Ba2SrBi2 (P-3m1)

The starting structure is a guess, made by putting other elements into another crystal's structure, and relaxing or resizing it with learned potentials.

Structure relaxed by r2SCAN in our DFT code. Relaxed separately: PBEsol (our DFT code).

Computing times, on virtual CPUs of a shared AMD EPYC server
Method | k-points | One run
r2SCAN (our DFT code) | 6×6×4 | 30 s on 1 CPU
PBEsol (our DFT code) | 6×6×4 | 16 s on 1 CPU
revTPSS (VASP) | 6×6×4 | not given
HSE06 (VASP) | 3×3×2 | not given
DD-RSH-CAM (VASP) | 3×3×2 | not given
RPA@r2SCAN (VASP) | n/a | not given
One run is the wall time to compute the 5-atom cell from scratch, at fixed geometry with those k-points, plus any analysis of its bands, orbitals and charges, which differs between methods. One run of DD-RSH-CAM (VASP) leaves out the run for its permittivity. The RPA's time for a cell covers about twenty starts of its program, on the primitive cell and several k-meshes, which count as one run.

Spin-orbit coupling is left out of the properties listed below, though the crystal holds Bi. For the thermal conductivity, force constants were fitted to randomly displaced supercells, with k-meshes of their own, for the phonons' Boltzmann equation with three-phonon, four-phonon and isotope scattering. The crystal is perfect, ordered and at its 0 K volume, and conduction and scattering by electrons are left out. With r2SCAN or PBEsol, half of about 90 measured crystals came within a fifth and nine in ten within a factor of 2, not counting the softest and most anharmonic, for which no value is given. Heat that tunnels between modes is added, by Wigner's formula. Where vibrations are sensitive to thermal motion, as here, PBEsol has typically come out a sixth too low. A random alloy can conduct several times less than an ordered one, and tens of times less if its masses differ widely. A learned potential lacks long-range dipole forces, and is typically 10 to 25% from DFT.

Band gap (eV): r2SCAN gives 0.53, PBEsol gives 0.11
Formation energy (eV/atom): r2SCAN gives −1.111, PBEsol gives −0.917
Volume per atom (Å³): r2SCAN gives 45.11, PBEsol gives 43.07
Mean lattice thermal conductivity at 300 K (W/(m K)): r2SCAN gives 0.784, PBEsol gives 0.884

In r2SCAN the gap is direct; the valence edge is mainly Bi p. VdW-DF2 in the program VASP disagrees on the volume per atom, giving 48.44 Å³. The cohesive energies that follow leave out zero-point motion and spin-orbit coupling. Auxiliary-field quantum Monte Carlo (AFQMC, in our DFT code with VASP) gives a cohesive energy of 3.11 ± 0.14 eV/atom at the r2SCAN geometry, while PBEsol gives 3.28, r2SCAN gives 3.19, Hartree-Fock gives 1.74 and the RPA on Hartree-Fock's orbitals gives 2.90.

At 0 K, r2SCAN finds no imaginary vibration at the zone centre. The RPA's numerical error is about 5 meV per atom in a crystal with a clear gap and 15 in one without, or at times three times that, so it doesn't resolve smaller differences. In RPA@r2SCAN (VASP), at the r2SCAN geometry, this crystal's formation energy from the elements is −1.059 eV/atom.

data_Ba2SrBi2
_symmetry_space_group_name_H-M 'P-3m1'
_symmetry_Int_Tables_number 164
_cell_length_a 5.889
_cell_length_b 5.889
_cell_length_c 7.511
_cell_angle_alpha 90
_cell_angle_beta 90
_cell_angle_gamma 120
loop_
_atom_site_label
_atom_site_fract_x
_atom_site_fract_y
_atom_site_fract_z
Sr1 0 0 0
Ba1 0.3333 0.6667 0.3039
Bi1 0.6667 0.3333 0.205